Relaxed structures: TaNi6Zn

In TaNi6Zn, every Zn atom was replaced by Cu, Ga or In. Each began in the structure of TaNi6Zn, and the atoms and the lattice relaxed within its symmetry.

TaNi6Zn (P-6m2), relaxed in SCAN+rVV10 (VASP):
{"group": "P-6m2", "cell": {"a": 5.068, "c": 4.061}, "sites": [["Ni", "3j", 0.1685, 0.337, 0], ["Ni", "3k", 0.0117, 0.5058, 0.5], ["Ta", "1e", "2/3", "1/3", 0], ["Zn", "1b", 0, 0, 0.5]]}

TaNi6Cu (P-6m2), relaxed in PBEsol (our DFT code):
{"group": "P-6m2", "cell": {"a": 5.066, "c": 4.056}, "sites": [["Cu", "1b", 0, 0, 0.5], ["Ni", "3j", 0.1663, 0.3326, 0], ["Ni", "3k", 0.0117, 0.5059, 0.5], ["Ta", "1e", "2/3", "1/3", 0]]}

TaNi6Cu (P-6m2), relaxed in r2SCAN+rVV10 (our DFT code):
{"group": "P-6m2", "cell": {"a": 5.064, "c": 4.052}, "sites": [["Cu", "1b", 0, 0, 0.5], ["Ni", "3j", 0.1663, 0.3325, 0], ["Ni", "3k", 0.0121, 0.5061, 0.5], ["Ta", "1e", "2/3", "1/3", 0]]}

TaNi6Cu (P-6m2), relaxed in SCAN+rVV10 (VASP):
{"group": "P-6m2", "cell": {"a": 5.048, "c": 4.037}, "sites": [["Cu", "1b", 0, 0, 0.5], ["Ni", "3j", 0.1659, 0.3318, 0], ["Ni", "3k", 0.0123, 0.5061, 0.5], ["Ta", "1e", "2/3", "1/3", 0]]}

TaNi6Ga (P-6m2), relaxed in SCAN+rVV10 (VASP):
{"group": "P-6m2", "cell": {"a": 5.05, "c": 4.099}, "sites": [["Ga", "1b", 0, 0, 0.5], ["Ni", "3j", 0.1688, 0.3375, 0], ["Ni", "3k", 0.0116, 0.5058, 0.5], ["Ta", "1e", "2/3", "1/3", 0]]}

TaNi6In (P-6m2), relaxed in PBEsol (our DFT code):
{"group": "P-6m2", "cell": {"a": 5.171, "c": 4.184}, "sites": [["In", "1b", 0, 0, 0.5], ["Ni", "3j", 0.1758, 0.3515, 0], ["Ni", "3k", 0.0104, 0.5052, 0.5], ["Ta", "1e", "2/3", "1/3", 0]]}

TaNi6In (P-6m2), relaxed in r2SCAN+rVV10 (our DFT code):
{"group": "P-6m2", "cell": {"a": 5.168, "c": 4.183}, "sites": [["In", "1b", 0, 0, 0.5], ["Ni", "3j", 0.1759, 0.3518, 0], ["Ni", "3k", 0.011, 0.5055, 0.5], ["Ta", "1e", "2/3", "1/3", 0]]}

TaNi6In (P-6m2), relaxed in SCAN+rVV10 (VASP):
{"group": "P-6m2", "cell": {"a": 5.152, "c": 4.173}, "sites": [["In", "1b", 0, 0, 0.5], ["Ni", "3j", 0.176, 0.3519, 0], ["Ni", "3k", 0.0105, 0.5052, 0.5], ["Ta", "1e", "2/3", "1/3", 0]]}
